Relaxed point defects in Mg2Ge2AlP5 (I-4)

Each is one defect in a periodic cell, named by the atoms that it adds and removes. Nearby atoms may have rearranged, and its site needn't be the most stable one. Unless it was free, the lattice is the bulk crystal's, which may come from another functional.

One Mg vacancy (Al16Ge32Mg31P80, charge -2), relaxed in r2SCAN:
159
Lattice="11.3797 0 0 0 11.3797 0 2.8449 2.8449 26.8335" pbc="T T T"
Ge 2.844 2.845 0.022
Ge 8.536 2.845 0.02
Mg 0 5.689 0.014
Mg 5.69 5.69 0.017
Ge 2.843 8.536 0.019
Ge 8.535 8.534 0.02
Mg 5.689 11.38 0.014
Mg 11.379 11.379 0.025
P 1.512 1.499 1.39
P 7.206 1.493 1.385
P 4.176 4.195 1.387
P 9.867 4.196 1.387
P 1.514 7.182 1.387
P 7.206 7.184 1.387
P 4.174 9.886 1.385
P 9.867 9.878 1.39
Al 5.688 2.839 2.662
Al 11.38 2.849 2.672
Al 2.842 5.688 2.719
Al 8.538 5.69 2.719
Al 5.693 8.54 2.661
Al 11.38 8.528 2.671
Al 2.84 11.379 2.718
Al 8.54 11.38 2.718
P 4.374 1.354 3.964
P 10.075 1.352 3.967
P 1.313 4.338 3.98
P 7.004 4.328 3.961
P 4.376 7.05 3.96
P 10.067 7.04 3.979
P 1.306 10.026 3.967
P 7.007 10.024 3.963
Mg 2.836 2.83 5.36
Mg 8.542 2.841 5.351
Ge 5.691 5.69 5.352
Ge 11.381 5.69 5.391
Mg 2.84 8.538 5.351
Mg 8.546 8.549 5.36
Ge 5.692 11.38 5.366
Ge 11.382 11.379 5.384
P 1.405 1.28 6.721
P 7.099 1.284 6.699
P 4.284 4.409 6.69
P 10.009 4.363 6.731
P 1.372 7.018 6.73
P 7.098 6.972 6.689
P 4.285 10.094 6.697
P 9.978 10.1 6.72
Ge 2.829 5.701 8.018
Ge 8.55 5.679 8.017
Mg 5.695 2.848 8.081
Mg 5.687 8.531 8.081
Ge 2.812 11.329 8.081
Ge 8.571 11.428 8.083
Mg 11.351 2.74 8.204
Mg 11.41 8.639 8.204
P 4.091 1.429 9.363
P 1.601 4.266 9.374
P 7.3 4.268 9.378
P 4.082 7.11 9.377
P 9.78 7.112 9.373
P 7.289 9.951 9.365
P 9.892 1.24 9.568
P 1.491 10.139 9.566
Ge 2.808 2.806 10.75
Ge 8.589 2.799 10.676
Mg 5.692 5.69 10.709
Mg 11.382 5.69 10.721
Ge 2.793 8.58 10.674
Ge 8.573 8.572 10.749
Mg 5.69 11.381 10.704
P 1.262 1.498 11.861
P 10.12 9.879 11.86
P 7.126 1.59 12.05
P 4.258 9.787 12.048
P 4.267 4.101 12.054
P 9.948 4.102 12.064
P 1.434 7.28 12.065
P 7.115 7.28 12.056
Ge 11.435 2.816 13.324
Ge 11.327 8.564 13.326
Mg 8.643 11.347 13.269
Mg 2.741 11.411 13.268
Ge 5.683 2.828 13.382
Mg 2.849 5.692 13.4
Mg 8.532 5.688 13.401
Ge 5.699 8.551 13.383
P 12.635 4.258 14.743
P 10.126 7.122 14.743
P 12.624 9.949 14.714
P 6.987 9.981 14.705
P 4.395 12.779 14.706
P 10.139 12.812 14.715
P 6.937 4.251 14.753
P 4.443 7.127 14.754
Ge 5.689 11.378 16.044
Mg 2.846 2.84 16.075
Mg 8.552 2.831 16.063
Ge 5.69 5.689 16.09
Ge 11.381 5.69 16.075
Mg 2.83 8.549 16.063
Mg 8.536 8.541 16.074
Ge 11.381 11.379 16.053
P 4.256 4.438 17.449
P 9.948 4.434 17.442
P 7.125 6.944 17.447
P 12.813 6.948 17.441
P 4.265 10.127 17.428
P 9.95 10.136 17.438
P 7.115 12.633 17.425
P 12.81 12.624 17.437
Mg 5.696 2.843 18.744
Mg 11.382 2.84 18.739
Mg 5.687 8.537 18.743
Mg 11.379 8.541 18.74
Ge 2.841 5.695 18.81
Ge 8.542 5.691 18.81
Ge 2.852 11.381 18.799
Ge 8.529 11.383 18.798
P 7.251 4.245 20.144
P 12.938 4.242 20.143
P 4.133 7.136 20.147
P 9.827 7.139 20.146
P 7.248 9.935 20.141
P 12.945 9.935 20.139
P 4.134 12.827 20.143
P 9.817 12.827 20.139
Ge 2.846 2.845 21.498
Ge 8.537 2.846 21.498
Mg 5.693 5.69 21.512
Mg 11.383 5.689 21.513
Ge 2.846 8.537 21.497
Ge 8.537 8.538 21.496
Mg 5.692 11.38 21.511
Mg 11.381 11.38 21.501
P 4.207 4.158 22.886
P 9.898 4.159 22.887
P 7.176 7.224 22.885
P 12.865 7.222 22.886
P 4.207 9.849 22.887
P 9.899 9.85 22.883
P 7.176 12.912 22.886
P 12.863 12.91 22.883
Al 2.846 5.689 24.15
Al 8.535 5.691 24.149
Al 2.844 11.381 24.149
Al 8.536 11.38 24.149
Al 5.691 2.845 24.205
Al 11.382 2.845 24.205
Al 5.692 8.536 24.205
Al 11.38 8.535 24.204
P 7.035 4.366 25.467
P 12.728 4.362 25.469
P 4.346 7.016 25.466
P 10.034 7.016 25.467
P 7.037 10.055 25.468
P 12.726 10.054 25.467
P 4.342 12.709 25.468
P 10.034 12.706 25.467

One Mg vacancy (Al16Ge32Mg31P80, charge -1, atomic moments summing to 0.5 μB), relaxed in r2SCAN:
159
Lattice="11.3797 0 0 0 11.3797 0 2.8449 2.8449 26.8335" pbc="T T T"
Ge 2.846 2.845 0.017
Ge 8.535 2.843 0.017
Mg 5.689 5.69 0.017
Mg 11.379 5.689 0.011
Ge 2.844 8.536 0.018
Ge 8.533 8.534 0.019
Mg 5.69 11.379 0.011
Mg 11.38 11.379 0.025
P 1.516 1.501 1.392
P 7.206 1.492 1.386
P 4.174 4.193 1.39
P 9.866 4.193 1.386
P 1.513 7.184 1.386
P 7.205 7.184 1.39
P 4.174 9.887 1.386
P 9.864 9.878 1.392
Al 5.69 2.839 2.657
Al 11.38 2.849 2.665
Al 2.843 5.69 2.712
Al 8.537 5.688 2.712
Al 5.69 8.539 2.657
Al 11.38 8.529 2.665
Al 2.845 11.38 2.715
Al 8.534 11.377 2.715
P 4.379 1.357 3.97
P 10.07 1.354 3.964
P 1.315 4.338 3.976
P 7.003 4.328 3.962
P 10.065 7.041 3.976
P 4.376 7.05 3.962
P 1.309 10.024 3.965
P 6.999 10.022 3.971
Mg 2.839 2.836 5.348
Mg 8.539 2.839 5.341
Ge 5.691 5.69 5.344
Mg 2.842 8.539 5.342
Mg 8.543 8.545 5.347
Ge 11.38 5.69 5.377
Ge 5.69 11.38 5.371
Ge 11.379 11.379 5.365
P 1.399 1.283 6.712
P 7.106 1.285 6.712
P 4.286 4.408 6.687
P 10.002 4.366 6.722
P 1.378 7.014 6.724
P 7.096 6.973 6.686
P 4.275 10.095 6.712
P 9.98 10.098 6.713
Ge 2.835 5.7 8.007
Ge 8.543 5.677 8.005
Mg 5.69 2.849 8.072
Mg 5.691 8.531 8.072
Ge 2.812 11.36 8.076
Ge 8.57 11.402 8.079
Mg 11.373 2.769 8.177
Mg 11.387 8.612 8.178
P 4.096 1.432 9.371
P 1.604 4.28 9.376
P 7.286 4.273 9.369
P 4.093 7.107 9.368
P 9.775 7.099 9.373
P 7.285 9.949 9.372
P 9.865 1.298 9.55
P 1.52 10.081 9.549
Ge 2.825 2.83 10.735
Ge 8.553 2.823 10.698
Mg 5.691 5.691 10.718
Mg 11.38 5.691 10.723
Ge 8.557 8.55 10.734
Ge 2.832 8.556 10.7
Mg 5.692 11.381 10.708
P 1.311 1.503 11.876
P 10.076 9.876 11.873
P 7.11 1.594 12.059
P 4.265 4.104 12.063
P 9.945 4.103 12.062
P 1.438 7.276 12.062
P 7.119 7.275 12.064
P 4.276 9.786 12.058
Ge 11.41 2.807 13.324
Ge 11.353 8.573 13.324
Mg 2.769 11.391 13.302
Mg 8.616 11.365 13.301
Ge 5.676 2.836 13.399
Mg 2.849 5.692 13.41
Mg 8.535 5.688 13.411
Ge 5.705 8.542 13.398
P 12.635 4.245 14.725
P 10.13 7.134 14.726
P 6.984 9.975 14.715
P 12.629 9.952 14.723
P 4.398 12.783 14.717
P 10.134 12.807 14.723
P 6.939 4.257 14.753
P 4.443 7.122 14.755
Mg 2.842 2.842 16.084
Mg 8.545 2.834 16.072
Ge 5.69 5.688 16.097
Ge 11.38 5.688 16.063
Mg 2.837 8.546 16.073
Mg 8.541 8.539 16.083
Ge 5.691 11.378 16.059
Ge 11.382 11.38 16.068
P 4.254 4.438 17.447
P 9.945 4.443 17.429
P 7.126 6.943 17.444
P 12.815 6.937 17.428
P 4.265 10.126 17.431
P 9.95 10.135 17.44
P 7.116 12.634 17.428
P 12.812 12.627 17.439
Mg 5.693 2.844 18.749
Mg 11.378 2.846 18.737
Mg 5.69 8.536 18.748
Mg 11.383 8.534 18.737
Ge 2.839 5.691 18.815
Ge 8.541 5.693 18.814
Ge 2.851 11.382 18.806
Ge 8.53 11.383 18.806
P 7.253 4.244 20.141
P 12.934 4.241 20.141
P 4.131 7.137 20.142
P 9.828 7.139 20.143
P 7.251 9.934 20.141
P 12.946 9.929 20.134
P 4.134 12.826 20.144
P 9.817 12.83 20.136
Ge 2.845 2.846 21.498
Ge 8.537 2.847 21.501
Mg 5.692 5.69 21.511
Mg 11.382 5.69 21.517
Ge 2.847 8.535 21.5
Ge 8.54 8.538 21.499
Mg 5.693 11.379 21.515
Mg 11.383 11.381 21.499
P 4.207 4.158 22.883
P 9.898 4.159 22.888
P 7.176 7.223 22.882
P 12.866 7.222 22.887
P 4.207 9.848 22.887
P 9.901 9.852 22.881
P 7.175 12.913 22.885
P 12.863 12.91 22.881
Al 8.535 5.692 24.149
Al 2.844 11.381 24.149
Al 8.536 11.38 24.148
Al 5.69 2.845 24.205
Al 11.382 2.844 24.205
Al 2.847 5.688 24.15
Al 5.692 8.535 24.205
Al 11.381 8.536 24.204
P 7.036 4.365 25.467
P 12.729 4.361 25.471
P 4.345 7.016 25.467
P 10.034 7.018 25.469
P 7.037 10.055 25.468
P 12.725 10.055 25.468
P 4.342 12.708 25.469
P 10.035 12.705 25.468

One Al vacancy (Al15Ge32Mg32P80, charge -3), relaxed in r2SCAN:
159
Lattice="11.3797 0 0 0 11.3797 0 2.8449 2.8449 26.8335" pbc="T T T"
P 7.182 1.463 1.34
P 4.199 4.225 1.34
P 7.223 7.216 1.31
P 4.154 9.852 1.311
P 1.532 1.502 1.366
P 9.847 4.187 1.365
P 1.489 7.194 1.395
P 9.888 9.873 1.393
Al 5.69 2.844 2.573
Al 11.379 2.845 2.598
Al 2.841 5.694 2.64
Al 8.511 5.711 2.627
Al 5.688 8.533 2.555
Al 11.378 8.534 2.639
Al 2.868 11.358 2.628
Al 8.539 11.373 2.641
P 4.379 1.359 3.918
P 10.065 1.364 3.931
P 1.315 4.324 3.931
P 7.001 4.329 3.917
P 10.044 7.044 3.945
P 4.382 7.054 3.917
P 1.335 10.023 3.943
P 6.997 10.012 3.916
Mg 2.848 2.837 5.272
Mg 8.532 2.853 5.271
Ge 5.689 5.69 5.281
Ge 11.376 5.687 5.29
Mg 2.858 8.53 5.278
Mg 8.523 8.54 5.278
Ge 5.695 11.38 5.28
Ge 11.386 11.382 5.289
P 1.397 1.291 6.666
P 7.088 1.291 6.657
P 4.295 4.398 6.657
P 9.985 4.397 6.666
P 1.397 6.977 6.66
P 7.083 6.974 6.663
P 4.302 10.093 6.661
P 9.987 10.091 6.659
Mg 5.69 2.844 8.046
Ge 2.847 5.688 7.968
Ge 8.534 5.688 7.97
Mg 5.691 8.533 8.048
Mg 11.38 8.533 8.047
Ge 2.849 11.378 7.968
Ge 8.536 11.379 7.967
Mg 11.38 2.844 8.054
P 4.095 1.409 9.36
P 9.782 1.408 9.362
P 1.598 4.28 9.362
P 7.285 4.278 9.361
P 4.094 7.1 9.36
P 9.783 7.099 9.361
P 1.596 9.97 9.358
P 7.286 9.969 9.358
Ge 2.848 2.844 10.71
Ge 8.533 2.844 10.712
Mg 5.691 5.691 10.714
Mg 11.38 5.69 10.715
Ge 2.845 8.537 10.709
Ge 8.536 8.536 10.711
Mg 5.692 11.38 10.714
Mg 11.381 11.381 10.715
P 1.42 1.589 12.065
P 7.108 1.587 12.068
P 4.272 4.102 12.063
P 9.959 4.104 12.065
P 1.417 7.282 12.063
P 7.108 7.28 12.065
P 4.269 9.794 12.063
P 9.96 9.795 12.064
Ge 5.685 2.842 13.433
Ge 11.377 2.844 13.431
Mg 2.842 5.69 13.422
Mg 8.532 5.69 13.433
Ge 5.686 8.537 13.432
Ge 11.379 8.539 13.433
Mg 2.844 11.379 13.433
Mg 8.534 11.379 13.433
P 6.944 4.266 14.775
P 12.64 4.269 14.77
P 4.427 7.108 14.769
P 10.124 7.111 14.773
P 6.942 9.964 14.773
P 12.64 9.958 14.781
P 4.429 12.799 14.78
P 10.127 12.794 14.774
Mg 8.529 2.829 16.141
Ge 5.689 5.693 16.147
Ge 11.379 5.686 16.146
Mg 8.541 8.55 16.139
Mg 2.838 2.841 16.151
Mg 2.851 8.535 16.151
Ge 5.688 11.379 16.16
Ge 11.383 11.38 16.16
P 4.256 4.433 17.478
P 9.944 4.422 17.455
P 12.815 6.941 17.479
P 7.126 6.958 17.453
P 4.251 10.128 17.494
P 9.939 10.137 17.488
P 7.132 12.619 17.489
P 12.82 12.628 17.495
Mg 5.697 2.836 18.824
Mg 11.353 2.825 18.824
Ge 8.533 5.689 18.842
Mg 11.372 8.538 18.823
Mg 5.715 8.55 18.824
Ge 2.845 5.685 18.875
Ge 2.846 11.377 18.913
Ge 8.535 11.376 18.922
P 7.262 4.256 20.143
P 9.807 7.12 20.144
P 12.948 4.222 20.163
P 4.121 7.152 20.163
P 7.279 9.905 20.214
P 12.896 9.962 20.207
P 4.173 12.793 20.209
P 9.789 12.849 20.214
Ge 2.86 2.826 21.542
Mg 5.701 5.692 21.537
Mg 11.368 5.684 21.537
Ge 2.827 8.548 21.541
Ge 8.45 2.844 21.605
Ge 8.616 8.531 21.606
Mg 5.799 11.398 21.675
Mg 11.271 11.358 21.674
P 4.195 4.178 22.89
P 9.907 4.163 22.9
P 7.16 7.214 22.902
P 12.872 7.198 22.89
P 4.212 9.828 22.899
P 12.856 12.927 22.901
P 9.827 9.85 23
P 7.238 12.907 23.001
Al 5.708 2.825 24.14
Al 8.534 5.689 24.15
Al 11.36 8.552 24.139
Al 2.844 11.377 24.147
Al 2.843 5.688 24.15
Al 11.357 2.819 24.273
Al 5.711 8.559 24.274
P 7.037 10.139 25.326
P 10.029 12.619 25.327
P 7.029 4.351 25.457
P 12.737 4.375 25.468
P 4.33 7.001 25.467
P 10.038 7.027 25.456
P 12.734 10.042 25.455
P 4.334 12.713 25.455
Mg 8.489 8.646 26.684
Ge 5.691 11.289 26.745
Ge 11.377 11.468 26.744
Mg 8.579 14.112 26.685
Ge 5.71 5.699 26.813
Ge 11.359 5.681 26.812
Mg 2.843 8.54 26.818
Mg 2.847 14.217 26.818

One Al vacancy (Al15Ge32Mg32P80, charge -2, atomic moments summing to 0.5 μB), relaxed in r2SCAN:
159
Lattice="11.3797 0 0 0 11.3797 0 2.8449 2.8449 26.8335" pbc="T T T"
P 7.184 1.467 1.334
P 4.195 4.222 1.334
P 7.218 7.21 1.313
P 4.159 9.857 1.314
P 1.528 1.502 1.365
P 9.85 4.187 1.364
P 1.508 7.193 1.369
P 9.871 9.876 1.369
Al 5.689 2.844 2.579
Al 11.379 2.845 2.604
Al 2.847 5.696 2.643
Al 8.517 5.707 2.634
Al 5.689 8.534 2.566
Al 11.379 8.533 2.613
Al 2.862 11.361 2.634
Al 8.533 11.372 2.643
P 4.376 1.359 3.914
P 10.064 1.357 3.923
P 1.316 4.33 3.923
P 7.004 4.328 3.914
P 10.056 7.046 3.928
P 4.381 7.055 3.916
P 1.322 10.021 3.927
P 6.999 10.012 3.915
Mg 2.848 2.842 5.274
Mg 8.535 2.849 5.273
Ge 5.688 5.688 5.283
Ge 11.38 5.691 5.291
Mg 2.851 8.534 5.276
Mg 8.529 8.535 5.277
Ge 5.695 11.382 5.282
Ge 11.383 11.379 5.291
P 1.398 1.291 6.659
P 7.088 1.289 6.655
P 4.296 4.399 6.657
P 9.986 4.399 6.659
P 1.398 6.98 6.658
P 7.085 6.971 6.657
P 4.299 10.095 6.655
P 9.985 10.088 6.657
Mg 5.69 2.842 8.049
Ge 2.846 5.688 7.97
Ge 8.536 5.687 7.972
Mg 5.69 8.532 8.044
Ge 2.847 11.378 7.969
Ge 8.536 11.379 7.969
Mg 11.38 2.843 8.051
Mg 11.38 8.533 8.051
P 4.093 1.408 9.361
P 9.782 1.409 9.361
P 1.597 4.279 9.36
P 7.285 4.277 9.36
P 4.094 7.1 9.358
P 9.783 7.099 9.361
P 1.597 9.97 9.359
P 7.286 9.968 9.357
Ge 2.845 2.845 10.712
Ge 8.533 2.843 10.713
Mg 5.691 5.691 10.714
Mg 11.381 5.69 10.716
Ge 2.846 8.536 10.711
Ge 8.536 8.537 10.711
Mg 5.692 11.379 10.715
Mg 11.381 11.381 10.716
P 1.419 1.589 12.069
P 7.108 1.587 12.071
P 4.271 4.103 12.065
P 9.958 4.103 12.066
P 1.419 7.28 12.066
P 7.109 7.28 12.067
P 4.27 9.793 12.067
P 9.959 9.796 12.068
Ge 5.686 2.845 13.433
Ge 11.376 2.846 13.432
Mg 2.843 5.69 13.427
Mg 8.532 5.69 13.43
Ge 5.688 8.535 13.432
Ge 11.378 8.536 13.431
Mg 2.843 11.379 13.431
Mg 8.533 11.38 13.436
P 6.949 4.264 14.78
P 12.639 4.268 14.777
P 4.429 7.11 14.777
P 10.119 7.112 14.778
P 6.94 9.961 14.782
P 12.634 9.958 14.782
P 4.432 12.798 14.782
P 10.129 12.795 14.782
Mg 2.844 2.843 16.147
Mg 8.535 2.836 16.145
Ge 5.691 5.69 16.144
Ge 11.377 5.688 16.143
Mg 2.845 8.534 16.146
Mg 8.534 8.54 16.145
Ge 5.688 11.38 16.16
Ge 11.383 11.377 16.161
P 4.257 4.438 17.482
P 9.945 4.433 17.474
P 7.126 6.942 17.474
P 12.812 6.94 17.482
P 4.252 10.122 17.493
P 9.937 10.132 17.491
P 7.132 12.624 17.491
P 12.819 12.633 17.495
Mg 5.693 2.836 18.817
Mg 11.355 2.828 18.817
Mg 5.714 8.547 18.817
Mg 11.374 8.538 18.816
Ge 2.843 5.688 18.87
Ge 8.534 5.685 18.868
Ge 2.846 11.377 18.896
Ge 8.534 11.377 18.908
P 7.252 4.244 20.167
P 12.945 4.222 20.161
P 9.815 7.131 20.166
P 4.124 7.152 20.161
P 7.277 9.909 20.213
P 12.905 9.957 20.202
P 4.165 12.796 20.205
P 9.791 12.845 20.212
Ge 2.861 2.833 21.532
Mg 5.698 5.701 21.535
Mg 11.372 5.677 21.534
Ge 2.828 8.541 21.531
Ge 8.477 2.841 21.607
Ge 8.591 8.536 21.608
Mg 5.775 11.38 21.646
Mg 11.297 11.376 21.642
P 4.196 4.184 22.882
P 9.91 4.162 22.91
P 7.158 7.217 22.912
P 12.873 7.192 22.883
P 4.202 9.831 22.894
P 12.865 12.925 22.895
P 9.884 9.832 22.986
P 7.188 12.926 22.991
Al 2.845 5.688 24.148
Al 2.844 11.378 24.144
Al 5.686 2.858 24.17
Al 8.534 5.689 24.151
Al 11.382 8.52 24.169
Al 11.385 2.835 24.254
Al 5.684 8.545 24.256
P 7.033 10.101 25.336
P 10.034 12.661 25.34
P 12.736 10.04 25.45
P 4.332 12.717 25.449
P 7.03 4.364 25.463
P 12.744 4.376 25.469
P 4.324 7.002 25.468
P 10.037 7.016 25.462
Mg 8.509 8.625 26.71
Ge 5.699 11.318 26.743
Ge 11.37 11.439 26.743
Mg 8.556 14.135 26.713
Ge 5.7 5.701 26.819
Ge 11.368 5.679 26.817
Mg 14.221 8.539 26.824
Mg 2.848 14.219 26.824

One Ge vacancy (Al16Ge31Mg32P80, charge -4), relaxed in r2SCAN:
159
Lattice="11.3797 0 0 0 11.3797 0 2.8449 2.8449 26.8335" pbc="T T T"
P 1.513 1.494 1.366
P 7.203 1.493 1.365
P 4.177 4.197 1.365
P 9.867 4.198 1.364
P 1.515 7.188 1.362
P 7.205 7.188 1.365
P 4.172 9.884 1.365
P 9.865 9.883 1.367
Al 5.691 2.845 2.629
Al 11.379 2.847 2.629
Al 5.688 8.535 2.628
Al 11.381 8.535 2.63
Al 2.843 5.691 2.68
Al 8.535 5.691 2.681
Al 2.843 11.38 2.683
Al 8.536 11.381 2.684
P 4.379 1.356 3.941
P 10.072 1.357 3.944
P 1.314 4.333 3.944
P 7.006 4.331 3.941
P 4.372 7.049 3.941
P 10.067 7.049 3.943
P 1.311 10.022 3.945
P 7.001 10.023 3.941
Mg 2.843 2.842 5.325
Mg 8.539 2.844 5.325
Ge 5.69 5.691 5.331
Ge 11.379 5.69 5.34
Mg 2.842 8.535 5.328
Mg 8.537 8.538 5.325
Ge 5.692 11.38 5.341
Ge 11.382 11.38 5.347
P 1.403 1.291 6.69
P 7.091 1.292 6.683
P 4.289 4.403 6.673
P 9.983 4.397 6.686
P 1.394 6.984 6.687
P 7.089 6.979 6.673
P 4.291 10.088 6.681
P 9.978 10.09 6.688
Ge 2.849 5.692 8.024
Ge 8.525 5.686 8.023
Ge 2.848 11.375 8.039
Ge 8.531 11.382 8.04
Mg 5.677 2.84 8.09
Mg 11.375 2.832 8.11
Mg 5.7 8.539 8.091
Mg 11.381 8.548 8.11
P 4.102 1.409 9.393
P 9.782 1.407 9.403
P 1.625 4.246 9.361
P 7.274 4.263 9.373
P 4.104 7.114 9.371
P 9.756 7.128 9.36
P 1.592 9.975 9.403
P 7.273 9.97 9.394
Mg 5.691 5.692 10.748
Mg 11.383 5.691 10.668
Ge 2.837 2.818 10.79
Ge 8.535 2.856 10.777
Ge 2.848 8.529 10.771
Ge 8.547 8.561 10.784
Mg 5.689 11.381 10.805
Mg 11.376 11.379 10.83
P 9.959 4.173 12.01
P 1.425 7.214 12.006
P 1.385 1.628 12.129
P 7.15 1.557 12.121
P 4.3 4.085 12.083
P 7.081 7.302 12.082
P 9.994 9.746 12.134
P 4.229 9.824 12.122
Mg 2.85 5.689 13.439
Mg 8.525 5.692 13.438
Ge 5.696 2.807 13.469
Ge 11.243 2.851 13.509
Ge 11.519 8.526 13.512
Ge 5.68 8.571 13.471
Mg 2.661 11.304 13.59
Mg 8.718 11.454 13.591
P 6.964 4.24 14.797
P 12.635 4.279 14.758
P 4.412 7.138 14.798
P 10.121 7.099 14.758
P 6.987 9.982 14.768
P 4.392 12.776 14.769
P 12.403 10.023 14.924
P 10.358 12.737 14.924
Mg 8.628 2.727 16.048
Ge 5.689 5.689 16.117
Ge 11.378 5.689 16.115
Mg 2.75 8.651 16.05
Ge 5.688 11.378 16.132
Mg 2.75 2.761 16.187
Mg 8.628 8.617 16.187
P 9.961 10.367 17.307
P 12.796 12.394 17.311
P 4.231 4.438 17.443
P 7.15 6.938 17.442
P 9.976 4.388 17.463
P 12.778 6.993 17.462
P 4.278 10.121 17.481
P 7.102 12.635 17.48
Mg 11.459 2.639 18.598
Mg 11.3 8.744 18.596
Mg 5.69 2.864 18.755
Ge 2.796 5.693 18.789
Ge 8.583 5.689 18.795
Mg 5.691 8.511 18.754
Ge 8.503 11.235 18.758
Ge 2.876 11.522 18.758
P 12.905 4.193 20.099
P 7.274 4.266 20.142
P 4.105 7.112 20.142
P 9.863 7.185 20.1
P 12.983 9.972 20.088
P 9.774 12.788 20.087
P 7.161 9.911 20.229
P 4.212 12.849 20.23
Ge 8.57 2.833 21.447
Mg 11.382 5.688 21.435
Ge 2.81 8.546 21.444
Mg 11.377 11.379 21.413
Ge 2.851 2.851 21.465
Mg 5.693 5.692 21.486
Ge 8.529 8.529 21.456
Mg 5.688 11.381 21.579
P 4.199 4.168 22.882
P 9.904 4.168 22.868
P 7.186 7.216 22.882
P 12.854 7.213 22.868
P 4.172 9.822 22.895
P 9.898 9.851 22.859
P 7.208 12.935 22.897
P 12.858 12.904 22.86
Al 2.84 5.697 24.112
Al 8.538 5.682 24.113
Al 2.832 11.377 24.107
Al 8.551 11.382 24.109
Al 5.69 2.847 24.167
Al 11.388 2.847 24.155
Al 5.69 8.531 24.167
Al 11.371 8.534 24.157
P 12.723 10.048 25.448
P 7.041 10.053 25.443
P 4.338 12.706 25.444
P 10.039 12.713 25.449
P 7.035 4.36 25.455
P 12.727 4.364 25.452
P 4.343 7.019 25.453
P 10.031 7.016 25.451
Mg 2.844 2.844 26.808
Ge 5.69 5.69 26.818
Ge 11.38 5.69 26.817
Mg 2.846 8.539 26.807
Mg 8.536 8.537 26.808
Ge 5.69 11.38 26.808
Ge 11.382 11.38 26.813
Mg 8.534 14.22 26.809
